Relaxed structures: amorphous SiO2/HfO2 with an oxide layer of 50% Po and 50% Y

Each slab has the added oxide between SiO2 below and HfO2 above. Learned potentials melted, quenched and relaxed it. DFT then relaxed only its middle, for up to 12 steps.

A slab (Hf24O110Po4Si24Y4), relaxed in r2SCAN:
166
Lattice="10.5 0 0 0 10.5 0 0 0 30" pbc="T T F"
O 3.967 4.629 5.469
O 3.258 1.998 5.705
O 1.226 3.705 5.761
O 4.621 7.228 5.802
Si 2.859 3.557 6.064
O 6.643 5.344 6.132
Si 5.016 5.669 6.216
O 9.648 1.973 6.533
O 9.304 4.615 6.512
O 6.356 9.007 6.467
O 3.869 9.921 6.521
O 8.404 7.239 6.57
Si 10.417 3.417 6.743
Si 4.815 8.59 6.736
O 8.76 9.915 6.694
Si 8.084 5.656 6.897
Si 3.644 0.997 6.951
Si 7.81 8.662 7.099
Si 8.967 0.831 7.481
O 5.014 1.647 7.54
O 2.965 3.715 7.676
O 4.716 5.544 7.794
O 7.546 1.38 8.04
O 2.458 1.23 8.093
O 0.539 3.223 8.262
O 4.599 8.04 8.266
O 2.336 6.853 8.45
O 8.011 5.58 8.526
Si 2.073 2.758 8.628
Si 6.07 1.26 8.687
Si 3.93 6.607 8.692
O 7.625 8.585 8.732
O 9.85 0.458 8.776
O 5.637 10.237 9.055
O 10.43 6.488 9.25
O 0.984 8.976 9.341
Si 1.232 7.388 9.552
Si 9.049 5.752 9.825
Si 6.628 9.237 9.834
O 5.967 2.321 9.875
Si 0.26 10.275 9.9
O 2.516 3.211 10.099
O 4.294 6.197 10.192
O 9.225 4.264 10.444
O 1.281 0.827 10.598
O 5.785 8.272 10.813
O 7.383 10.186 10.88
O 9.069 1.743 11.117
O 1.674 7.2 11.098
O 9.842 9.734 11.119
O 8.52 6.618 11.172
Si 5.065 6.951 11.374
Si 5.869 2.544 11.468
Si 8.684 0.255 11.597
Si 3.028 3.543 11.588
Si 8.883 3.264 11.705
O 4.635 3.553 11.74
O 7.239 3.216 12.001
Si 1.835 0.898 12.124
O 5.547 1.115 12.132
O 2.526 4.966 12.112
O 6.168 6.051 12.082
O 3.027 10.3 12.194
Si 2.434 6.561 12.381
O 2.42 2.353 12.506
O 3.921 7.293 12.461
Si 7.687 6.468 12.588
O 9.823 3.52 12.953
O 8.541 0.229 13.2
O 0.701 0.568 13.205
Po 4.763 10.143 13.197
O 7.941 5.138 13.557
O 7.617 7.71 13.622
O 1.822 6.764 13.82
Si 9.883 0.33 14.128
O 4.749 0.906 14.705
O 10.06 9.355 14.789
Y 9.807 4.64 14.874
O 2.706 9.588 14.938
Po 6.215 5.235 14.982
O 9.721 1.456 15.211
Hf 1.085 8.079 15.199
O 10.066 6.745 15.288
O 5.983 3.548 15.477
Y 8.371 8.08 15.767
Po 2.858 0.853 15.859
O 7.654 5.825 16.165
O 0.419 3.653 16.427
O 7.614 10.034 16.751
Po 6.535 1.447 16.93
Hf 10.162 1.953 17.099
O 8.157 2.559 17.096
O 1.088 8.367 17.053
O 4.189 0.314 17.198
O 1.283 0.591 17.285
O 5.946 2.957 18.45
O 9.637 0.408 18.609
O 6.108 5.734 18.596
O 2.507 5.863 18.621
O 9.438 8.356 18.613
O 6.323 0.547 18.664
O 2.533 3.125 18.703
O 9.8 5.648 18.651
Hf 0.71 9.534 18.674
O 9.948 3.034 18.835
Y 7.91 4.505 18.75
O 6.174 8.489 18.756
Y 4.315 4.566 18.946
O 2.71 8.89 18.934
Hf 4.538 9.68 19.049
Hf 0.946 4.603 19.102
Hf 7.91 9.686 19.051
O 1.107 0.697 20.126
O 4.284 0.749 20.2
Hf 6.156 7.015 20.243
Hf 9.616 7.013 20.242
Hf 2.636 7.186 20.238
Hf 6.188 1.941 20.304
Hf 2.646 1.991 20.334
Hf 9.734 1.731 20.357
O 7.941 0.661 20.505
O 7.902 5.96 20.459
O 4.335 6.069 20.502
O 7.831 3.176 20.607
O 0.931 5.957 20.613
O 0.772 8.497 20.562
O 4.476 3.226 20.738
O 7.915 8.488 20.71
O 0.936 3.252 20.787
O 4.476 8.543 20.75
O 2.66 2.099 22.393
O 6.157 2.101 22.392
O 9.655 2.099 22.389
O 2.659 7.349 22.392
O 6.153 7.35 22.393
O 9.658 7.348 22.389
O 2.661 4.626 22.584
O 6.154 4.627 22.586
O 9.659 4.624 22.584
O 2.66 9.876 22.585
O 6.156 9.878 22.583
O 9.658 9.876 22.584
Hf 0.91 3.51 22.872
Hf 4.407 3.509 22.876
Hf 7.906 3.51 22.873
Hf 0.908 8.762 22.87
Hf 4.408 8.759 22.874
Hf 7.907 8.761 22.873
Hf 2.66 0.845 23.976
Hf 6.158 0.847 23.975
Hf 9.659 0.849 23.973
Hf 2.659 6.096 23.975
Hf 6.157 6.095 23.977
Hf 9.659 6.096 23.972
O 0.904 2.142 24.346
O 7.91 2.14 24.348
O 0.905 7.39 24.342
O 4.408 7.389 24.349
O 7.909 7.387 24.343
O 4.412 2.14 24.352
O 0.911 4.948 24.399
O 4.406 4.946 24.407
O 7.907 4.946 24.399
O 0.91 10.2 24.397
O 4.409 10.197 24.402
O 7.907 10.198 24.399

A slab (Hf24O110Po4Si24Y4), relaxed in r2SCAN:
166
Lattice="10.5 0 0 0 10.5 0 0 0 30" pbc="T T F"
O 2.502 4.258 5.336
O 5.231 5.897 5.558
O 10.445 3.09 5.754
Si 3.899 4.96 5.986
O 7.493 2.953 6.18
O 7.966 6.501 6.215
Si 1.437 3.488 6.349
O 4.702 3.563 6.313
Si 9.06 3.06 6.695
Si 6.396 6.218 6.702
O 0.376 6.528 6.728
O 2.119 2.193 7.013
O 3.147 6.063 6.958
Si 6.14 3.351 7.062
Si 9.309 6.097 7.098
O 9.16 4.525 7.339
O 6.425 4.864 7.639
Si 1.668 5.991 7.648
O 5.918 7.503 7.558
O 9.197 1.808 7.728
O 1.319 4.409 7.709
O 5.834 2.175 8.132
O 5.696 10.062 8.296
O 3.481 0.656 8.378
O 9.209 6.753 8.546
Si 2.323 1.757 8.566
Si 6.169 8.598 8.717
Si 5.029 0.92 8.796
O 7.749 8.847 8.909
O 0.892 1.212 9.087
O 1.892 6.64 9.128
Si 9.854 1.72 9.211
Si 8.846 7.869 9.632
O 3.027 2.748 9.726
O 10.086 3.233 9.82
O 5.447 8.156 10.091
O 10.083 8.761 10.12
O 8.842 0.949 10.225
O 5.386 0.865 10.337
Si 1.967 6.493 10.731
Si 10.117 4.305 11.022
O 8.641 4.999 10.965
O 0.852 5.349 10.971
O 8.086 7.451 11.009
Y 7.083 10.454 11.012
O 3.561 6.406 11.087
Si 3.576 2.64 11.284
O 6.085 5.88 11.327
Si 5.009 7.097 11.294
O 1.516 7.815 11.534
O 5.144 2.963 11.615
Si 0.348 8.912 11.556
Si 7.658 6.016 11.723
O 0.914 10.412 11.667
O 3.21 1.166 11.894
O 2.773 3.712 12.224
O 10.251 3.64 12.476
O 5.195 8.068 12.583
Si 1.991 0.509 12.738
O 9.841 8.685 12.797
O 6.416 0.842 12.873
Si 5.875 2.415 12.987
Po 9.216 2.048 13.199
O 7.303 3.194 13.235
O 7.801 6.051 13.325
O 1.231 1.724 13.541
O 2.508 9.834 13.699
O 4.813 2.779 14.183
Po 2.648 3.326 14.222
O 1.827 5.329 14.245
O 7.812 8.82 14.343
Si 9.413 9.198 14.296
O 9.595 0.28 14.444
Po 5.795 8.915 14.41
O 9.34 3.077 14.886
Po 7.112 5.265 15.124
O 5.781 6.957 15.144
O 10.4 8.486 15.413
Si 2.099 5.883 15.748
Y 2.13 9.384 15.69
O 2.984 7.277 15.81
O 8.479 6.349 15.945
O 2.709 1.077 16
O 4.812 9.144 16.413
Si 9.476 2.732 16.462
O 2.874 4.668 16.477
O 0.614 2.665 16.728
O 0.851 6.195 16.779
O 8.771 1.391 16.978
Si 1.618 1.423 17.097
O 8.659 3.985 17.072
Hf 4.732 7.08 17.059
Hf 9.648 7.384 17.099
O 0.779 0.009 17.311
O 5.821 5.408 17.279
O 8.25 8.798 17.285
Hf 8.847 10.386 18.209
Y 1.699 4.828 18.516
O 2.207 1.54 18.617
O 3.598 6.337 18.566
O 5.867 7.89 18.599
Y 5.142 9.935 18.638
O 10.45 8.646 18.769
O 6.655 3.258 18.913
O 9.513 6.218 18.897
O 3.082 9.053 18.893
O 3.517 3.72 19.035
Hf 8.467 4.369 19.029
O 10.344 3.596 19.085
O 7.183 0.37 19.246
Hf 5.18 4.812 19.225
Hf 1.404 10.127 19.4
O 9.996 0.566 19.712
O 7.136 5.625 19.893
O 4.789 1.043 20.068
O 1.524 6.316 20.184
Hf 3.261 7.456 20.34
Hf 6.57 2.001 20.426
Hf 3.236 2.295 20.443
Hf 10.316 7.431 20.393
Hf 6.578 7.446 20.482
Hf 0.018 2.279 20.57
O 4.847 6.199 20.718
O 8.497 3.097 20.825
O 1.69 0.94 20.905
O 8.452 8.299 20.863
O 1.435 8.72 20.949
O 4.995 8.767 20.913
O 5.083 3.408 20.984
O 1.594 3.517 20.984
O 3.249 2.233 22.594
O 6.751 2.236 22.593
O 10.252 2.233 22.593
O 3.25 7.484 22.596
O 6.754 7.485 22.596
O 10.253 7.484 22.595
O 3.256 4.76 22.79
O 6.757 4.762 22.787
O 10.257 4.761 22.79
O 3.255 10.009 22.79
O 6.756 10.01 22.787
O 10.255 10.009 22.789
Hf 1.506 3.645 23.079
Hf 5.006 3.646 23.077
Hf 8.506 3.647 23.077
Hf 1.505 8.896 23.081
Hf 5.005 8.897 23.079
Hf 8.505 8.897 23.08
Hf 3.256 0.982 24.178
Hf 6.756 0.983 24.176
Hf 10.256 0.982 24.177
Hf 3.258 6.23 24.18
Hf 6.757 6.231 24.179
Hf 10.258 6.232 24.18
O 5.003 2.276 24.549
O 8.503 2.276 24.549
O 1.502 2.275 24.552
O 1.508 5.083 24.605
O 5.008 5.085 24.603
O 8.507 5.085 24.603
O 1.503 7.525 24.555
O 5.003 7.526 24.551
O 8.505 7.526 24.553
O 1.506 10.334 24.604
O 5.007 10.335 24.603
O 8.505 10.335 24.603

A slab (Hf24O110Po4Si24Y4), relaxed in r2SCAN:
166
Lattice="10.5 0 0 0 10.5 0 0 0 29" pbc="T T F"
O 4.016 4.548 5.128
O 1.372 5.433 5.248
O 9.2 5.596 5.2
O 5.059 8.904 5.209
O 6.581 5.103 5.334
O 3.246 7.139 5.308
O 7.426 7.683 5.374
O 7.062 10.428 5.446
O 5.934 2.507 5.492
O 8.515 2.015 5.595
O 2.529 9.743 5.587
Si 2.9 5.617 5.716
O 0.161 3.307 5.768
Si 5.436 4.038 5.8
Si 7.759 6.128 5.783
O 0.315 0.647 5.898
Si 0.003 4.905 5.921
Si 3.629 8.592 5.88
Si 6.535 8.962 5.875
Si 7.073 1.446 6.026
Si 9.963 1.967 6.298
Si 1.467 10.311 6.671
O 2.956 5.472 7.341
O 5.168 4.098 7.415
O 7.894 6.068 7.394
O 0.84 8.974 7.39
O 10.377 5.223 7.52
O 3.792 8.636 7.516
O 6.391 8.9 7.514
O 7.075 1.338 7.644
O 2.117 0.875 7.745
O 9.82 1.981 7.918
O 5.305 6.587 7.875
Si 4.356 5.309 8.139
O 4.625 1.343 8.224
Si 5.158 8.145 8.257
Si 9.157 5.873 8.373
Si 3.148 1.45 8.824
O 9.555 7.365 8.799
Si 0.077 8.624 8.81
Si 6.115 1.546 8.931
O 9.692 9.971 9.021
Si 9.771 1.064 9.287
O 2.87 2.924 9.462
O 6.544 2.987 9.607
O 8.638 4.912 9.568
O 4.046 5.385 9.701
O 5.234 8.453 9.825
O 1.02 8.146 10.041
O 3.001 0.434 10.093
O 6.141 0.393 10.063
O 0.623 1.382 10.102
O 8.591 1.381 10.35
Si 7.441 4.14 10.381
O 6.367 5.217 10.912
Si 5.837 9.55 10.94
Si 2.652 3.5 11.013
Si 1.765 0.89 11.115
O 1.57 4.665 11.136
Po 2.857 8.609 11.138
Si 4.775 5.293 11.165
O 8.248 3.536 11.65
O 4.116 3.882 11.684
O 7.148 8.982 11.68
Si 8.445 1.937 11.893
O 2.266 2.185 11.919
O 1.589 10.03 11.926
Y 0.376 6.202 12.028
O 4.594 9.716 11.989
O 4.348 6.505 12.1
O 9.861 1.577 12.607
O 8.718 6.681 12.55
O 2.022 7.595 12.669
O 7.184 1.442 12.773
Po 7.831 8.137 13.486
Po 5.268 1.425 13.794
Si 0.172 1.689 14.031
O 0.663 3.234 14.126
O 1.1 5.842 14.07
Y 3.428 6.572 14.082
O 1.457 0.757 14.23
O 6.251 7.184 14.327
O 6.395 0.056 14.888
Si 1.323 4.473 14.935
O 5.348 2.981 14.973
O 9.583 1.193 15.138
O 2.951 4.597 15.241
O 9.115 6.928 15.258
O 3.641 8.352 15.342
O 4.052 0.633 15.644
Hf 2.088 0.059 16.004
Hf 8.097 0.462 16.118
O 0.505 9.213 16.112
Y 7.195 6.427 16.22
O 7.399 8.857 16.243
Hf 5.187 9.289 16.221
O 0.434 4.612 16.284
Po 0.194 7.232 16.463
O 7.547 2.192 16.746
Y 3.879 2.933 16.722
O 1.787 1.928 16.858
O 5.814 7.583 17.559
O 2.965 9.692 17.64
O 6.114 4.998 17.721
O 8.902 10.232 17.84
Hf 0.66 3.446 17.936
O 9.124 7.197 17.884
O 6.02 10.22 17.866
O 2.48 4.239 18.122
O 9.054 4.313 18.086
Hf 7.182 3.288 18.328
Hf 7.498 8.715 18.337
O 5.236 2.355 18.479
O 1.427 7.257 18.584
O 10.491 2.058 19.129
Hf 2.472 8.964 19.333
Hf 5.594 6.14 19.44
Hf 2.413 5.698 19.521
Hf 9.048 5.748 19.498
O 3.818 7.258 19.509
Hf 9.428 0.564 19.606
Hf 5.756 0.742 19.566
O 7.604 1.796 19.594
O 7.407 7.115 19.636
O 0.486 4.861 19.842
O 7.421 4.635 20.029
O 4.182 4.77 20.042
O 0.575 9.771 19.968
O 7.489 9.844 20.04
O 4.127 9.99 20.057
O 2.292 0.637 21.67
O 5.795 0.635 21.668
O 9.291 0.636 21.673
O 2.293 5.884 21.659
O 5.795 5.886 21.658
O 9.293 5.884 21.657
O 2.293 3.356 21.857
O 5.79 3.357 21.858
O 9.291 3.357 21.859
O 2.293 8.61 21.863
O 5.792 8.609 21.862
O 9.293 8.609 21.863
Hf 0.543 4.471 22.14
Hf 4.042 4.47 22.142
Hf 7.541 4.471 22.14
Hf 0.543 9.724 22.155
Hf 4.043 9.722 22.152
Hf 7.542 9.723 22.154
Hf 2.292 7.132 23.245
Hf 5.792 7.132 23.245
Hf 9.292 7.131 23.245
Hf 2.292 1.887 23.252
Hf 5.792 1.885 23.252
Hf 9.291 1.889 23.254
O 0.543 0.59 23.63
O 4.046 0.588 23.627
O 7.54 0.59 23.629
O 0.542 5.836 23.615
O 4.043 5.836 23.615
O 7.545 5.837 23.615
O 0.542 3.032 23.669
O 4.04 3.03 23.673
O 7.54 3.032 23.671
O 0.542 8.276 23.674
O 4.041 8.276 23.674
O 7.54 8.277 23.673

A slab (Hf24O110Po4Si24Y4), relaxed in r2SCAN:
166
Lattice="10.5 0 0 0 10.5 0 0 0 29" pbc="T T F"
O 6.726 3.791 5.048
O 4.233 2.712 5.118
O 1.91 1.123 5.508
O 9.252 4.657 5.544
Si 5.255 3.833 5.733
O 4.84 5.424 5.712
O 0.233 6.815 5.861
O 0.331 9.541 5.883
Si 3.357 1.663 6.034
Si 7.985 3.82 6.076
O 4.16 0.255 6.262
O 8.543 8.26 6.337
O 8.288 2.269 6.395
Si 10.364 5.351 6.5
Si 10.164 8.204 6.496
Si 1.011 0.326 6.609
O 1.026 4.237 6.643
O 6.202 9.382 6.736
O 4.175 7.852 6.868
Si 4.406 6.244 7.078
Si 4.647 9.438 7.115
O 10.489 1.35 7.314
O 2.946 2.609 7.315
O 5.408 3.419 7.33
Si 7.622 9.087 7.39
O 7.623 4.59 7.466
O 3.037 5.492 7.468
Si 8.918 1.454 7.633
Si 2.288 4.052 7.644
O 8.337 10.475 7.726
O 1.908 10.267 7.833
O 9.9 5.67 8.032
O 10.433 8.205 8.11
Si 6.268 4.406 8.319
O 5.475 5.844 8.286
O 4.267 9.809 8.656
O 7.386 8.302 8.775
O 8.599 2.178 9.03
Si 10.288 6.881 9.038
O 1.943 4.096 9.237
Si 2.801 10.171 9.195
O 6.508 3.7 9.742
O 3.187 1.103 9.93
O 9.03 7.077 10.129
O 2.252 9.117 10.225
Si 7.711 2.737 10.272
O 0.823 6.644 10.277
Si 7.764 8.06 10.288
Si 2.262 4.401 10.796
O 8.104 9.502 10.953
O 7.119 1.48 11.129
O 8.673 3.617 11.22
O 6.555 7.404 11.161
O 3.339 3.296 11.315
O 3.064 5.69 11.334
Si 2.941 1.756 11.382
O 0.861 4.184 11.614
O 1.385 1.387 11.715
Si 0.235 7.312 11.717
O 0.023 8.918 11.721
Si 7.202 0.033 11.847
O 5.722 9.81 11.863
Po 10.217 2.699 12.273
Si 5.709 8.228 12.289
Y 2.071 9.6 12.257
O 4.2 7.693 12.464
O 1.682 7.395 12.632
O 3.676 1.047 12.656
Si 3.066 6.521 12.721
O 9.699 6.81 12.844
O 7.852 0.039 13.341
O 6.567 8.128 13.684
Y 9.409 8.791 13.762
O 0.754 10.069 13.945
O 10.368 3.714 14.018
O 3.005 5.9 14.18
Si 4.059 0.912 14.262
O 4.381 9.819 14.338
O 5.358 1.711 14.758
O 7.87 4.242 15.078
O 2.788 1.181 15.228
Po 6.325 9.626 15.219
Si 9.425 3.745 15.349
Po 6.743 6.217 15.675
Y 1.465 6.479 15.717
O 0.069 8.21 15.742
O 8.122 8.586 15.74
Po 1.405 10.216 15.897
O 9.217 2.242 15.974
O 2.641 8.568 16.106
Y 6.703 2.66 16.171
O 10.122 4.928 16.229
O 5.503 8.001 16.184
O 5.458 4.867 16.375
O 7.434 0.61 17.384
O 7.851 6.414 17.421
Hf 9.266 8.329 17.417
O 2.669 6.306 17.52
Hf 3.933 8.387 17.733
O 2.463 0.036 17.866
O 2.862 3.158 17.938
O 7.996 3.382 17.913
O 10.167 10.142 17.882
O 5.014 10.162 17.9
O 5.375 2.938 17.969
O 10.46 6.769 18.012
Hf 9.193 1.555 18.11
O 0.006 3.202 18.171
Hf 4.101 4.862 18.197
Hf 9.377 4.947 18.289
O 5.054 6.743 18.284
Hf 3.891 1.436 18.434
O 7.813 8.568 18.9
O 2.645 8.39 19.297
Hf 6.618 10.288 19.295
Hf 1.504 3.23 19.51
Hf 6.739 3.257 19.527
Hf 1.467 6.728 19.458
Hf 6.664 6.873 19.454
Hf 1.241 10.179 19.5
O 7.894 1.474 19.696
O 2.645 5.002 19.692
O 7.863 5.136 19.683
O 0.072 1.366 19.854
O 5.331 1.406 19.929
O 2.604 1.478 19.915
O 5.332 4.82 19.868
O 0.125 5.013 19.925
O 0.192 8.468 19.968
O 5.516 8.566 19.974
O 1.281 3.229 21.587
O 6.531 3.232 21.586
O 1.279 6.72 21.588
O 6.53 6.722 21.588
O 1.277 10.221 21.584
O 6.527 10.226 21.583
O 4.004 3.222 21.787
O 9.252 3.224 21.781
O 4.001 6.72 21.788
O 9.251 6.723 21.784
O 3.999 10.218 21.781
O 9.25 10.224 21.775
Hf 5.113 1.47 22.068
Hf 10.365 1.474 22.067
Hf 5.118 4.972 22.075
Hf 10.368 4.973 22.071
Hf 5.113 8.47 22.07
Hf 10.364 8.473 22.067
Hf 2.529 3.22 23.174
Hf 7.779 3.222 23.171
Hf 2.528 6.717 23.176
Hf 7.779 6.722 23.173
Hf 2.526 10.216 23.171
Hf 7.778 10.222 23.167
O 1.231 1.474 23.541
O 6.482 1.476 23.54
O 1.234 4.972 23.549
O 6.485 4.975 23.55
O 1.231 8.469 23.543
O 6.483 8.477 23.541
O 3.671 1.464 23.594
O 8.923 1.47 23.592
O 3.677 4.968 23.6
O 8.927 4.971 23.594
O 3.672 8.47 23.598
O 8.924 8.476 23.593

A slab (Hf24O110Po4Si24Y4), relaxed in r2SCAN:
166
Lattice="10.5 0 0 0 10.5 0 0 0 30" pbc="T T F"
O 2.177 1.953 5.256
O 4.917 3.121 5.518
O 10.025 1.533 5.674
O 7.594 2.522 5.771
O 1.139 9.95 5.776
O 7.888 10.375 5.903
Si 1.027 1.058 6.035
Si 3.613 2.255 6.029
O 4.228 0.771 6.203
Si 8.544 1.323 6.319
O 7.317 7.693 6.3
Si 6.32 3.353 6.355
O 6.665 4.953 6.363
O 0.892 7.412 6.515
O 9.104 5.886 6.636
O 3.289 8.769 6.654
Si 1.653 8.799 6.823
O 0.946 4.78 6.857
Si 7.544 6.204 6.943
Si 7.343 9.203 6.903
Si 0.102 6.146 7.165
Si 4.272 9.977 7.173
O 3.107 3.1 7.329
O 5.803 9.532 7.295
O 1.308 1.248 7.64
O 6.145 2.661 7.834
Si 2.081 4.221 7.864
O 8.712 1.345 7.963
O 3.034 5.487 8.22
O 8.376 9.32 8.183
O 1.35 9.315 8.365
O 7.179 6.339 8.522
O 3.615 0.023 8.558
O 10.498 6.438 8.744
Si 2.012 0.276 8.751
Si 8.544 0.18 9.087
O 1.491 3.577 9.229
Si 5.964 3.336 9.389
O 4.869 4.525 9.505
O 4.425 7.253 9.532
Si 3.826 5.752 9.56
O 7.325 4.142 9.873
O 9.819 0.05 10.031
O 7.263 0.49 9.959
Si 7.369 5.78 10.021
O 1.773 0.649 10.304
Si 10.303 6.315 10.343
O 5.518 2.326 10.588
O 8.735 6.307 10.657
O 5.694 9.163 10.704
Si 1.059 3.55 10.77
O 2.816 5.761 10.849
Si 5.215 7.656 10.9
O 0.237 4.902 11.049
O 6.285 6.444 11.024
Si 0.329 0.748 11.071
O 10.483 2.362 11.097
O 0.599 7.484 11.116
Si 6.898 10.066 11.237
O 2.274 3.252 11.815
O 8.063 9.187 11.855
Si 5.776 2.121 12.192
O 4.269 7.686 12.207
Po 2.277 7.112 12.308
O 6.589 0.692 12.386
O 0.204 0.185 12.559
O 6.729 3.317 12.782
O 4.403 4.649 12.954
O 4.473 1.964 13.13
Si 2.95 3.995 13.084
O 1.934 5.33 13.334
Po 8.812 3.405 13.359
Y 8.811 10.032 13.602
O 7.224 6.573 13.715
O 8.824 1.603 14.275
Hf 5.822 5.148 14.294
O 2.647 3.261 14.55
O 10.453 3.503 14.802
O 7.874 4.221 14.9
O 9.582 7.049 15.023
Si 7.93 7.156 15.024
Po 0.841 1.429 15.117
O 4.547 6.46 15.124
Hf 4.441 1.988 15.173
O 0.027 9.872 15.224
O 1.783 7.419 15.286
O 7.682 8.789 15.282
O 5.981 0.783 15.468
O 5.312 3.686 15.546
Y 1.407 5.067 15.514
O 2.719 0.799 15.877
O 7.167 6.317 16.209
Po 0.291 8.243 16.377
Hf 3.683 7.494 16.508
O 4.617 9.266 16.581
Y 8.762 3.359 16.726
Hf 6.649 9.931 16.732
O 10.462 1.76 16.975
O 10.459 4.829 17.089
O 2.593 5.845 17.229
O 4.149 2.191 17.393
O 6.865 2.457 17.593
O 2.153 8.785 17.575
Hf 3.481 0.153 17.839
O 8.305 0.189 17.964
Si 5.415 3.006 18.037
Hf 6.916 6.223 18.148
O 5.268 4.622 18.217
O 4.828 7.051 18.239
O 6.932 8.361 18.187
O 9.017 7.069 18.252
O 5.577 0.101 18.422
O 8.262 4.696 18.546
O 1.791 0.677 18.849
Hf 3.408 5.354 18.948
Hf 10.14 5.357 18.938
Hf 10.351 1.049 18.991
O 1.66 4.334 19.342
Hf 7.093 1.161 19.378
O 8.852 2.325 19.554
O 5.431 2.517 19.61
Hf 5.463 8.624 19.729
O 3.733 9.577 19.659
O 10.163 9.691 19.692
Hf 8.61 8.404 19.764
Y 1.743 8.797 19.924
O 3.192 6.912 20.141
O 6.956 6.942 20.148
O 0.052 7.008 20.145
O 7.105 9.743 20.345
O 3.64 4.503 20.895
O 10.295 4.466 20.907
O 0.252 1.852 21.137
O 6.984 4.392 21.096
O 7.048 1.884 21.33
O 3.404 2.096 21.355
Hf 1.788 3.401 21.372
Hf 5.237 3.379 21.523
Hf 8.664 3.393 21.492
O 1.723 7.86 21.885
O 5.224 7.859 21.879
O 8.737 7.856 21.884
Hf 3.494 6.326 22.082
Hf 6.999 6.323 22.081
Hf 10.494 6.322 22.083
O 5.233 10.432 22.549
O 1.743 5.337 22.58
O 5.244 5.339 22.578
O 8.743 5.333 22.589
O 1.728 10.43 22.561
O 8.727 10.426 22.564
Hf 3.475 1.031 23.098
Hf 6.976 1.031 23.11
Hf 10.473 1.029 23.109
O 1.733 2.367 23.264
O 5.232 2.367 23.266
O 8.734 2.363 23.282
Hf 1.73 8.762 23.69
Hf 5.231 8.767 23.685
Hf 8.733 8.759 23.692
O 3.484 7.512 23.822
O 6.984 7.514 23.819
O 10.484 7.508 23.828
O 10.479 9.949 24.41
O 3.486 9.953 24.401
O 6.973 9.952 24.41
